Relaxed crystal structures

AgMoO2(PO4) (P21/c), relaxed in r2SCAN:
{"group": "P2_1/c", "cell": {"a": 6.346, "b": 11.924, "c": 13.408, "beta": 115.66}, "sites": [["Ag", "4e", 0.0829, 0.213, 0.1255], ["Ag", "4e", 0.3725, 0.7019, 0.8587], ["Mo", "4e", 0.1438, 0.1014, 0.8851], ["Mo", "4e", 0.3759, 0.6019, 0.1311], ["P", "4e", 0.1897, 0.1129, 0.4356], ["P", "4e", 0.3663, 0.5414, 0.6233], ["O", "4e", 0.0373, 0.1644, 0.7556], ["O", "4e", 0.0626, 0.5683, 0.1208], ["O", "4e", 0.1072, 0.9613, 0.8581], ["O", "4e", 0.1492, 0.6164, 0.5959], ["O", "4e", 0.1957, 0.2374, 0.4656], ["O", "4e", 0.2741, 0.6752, 0.0078], ["O", "4e", 0.2918, 0.0704, 0.0624], ["O", "4e", 0.2955, 0.096, 0.3526], ["O", "4e", 0.3342, 0.0509, 0.5429], ["O", "4e", 0.444, 0.7037, 0.2316], ["O", "4e", 0.4765, 0.1083, 0.9174], ["O", "4e", 0.4961, 0.5248, 0.7476]]}
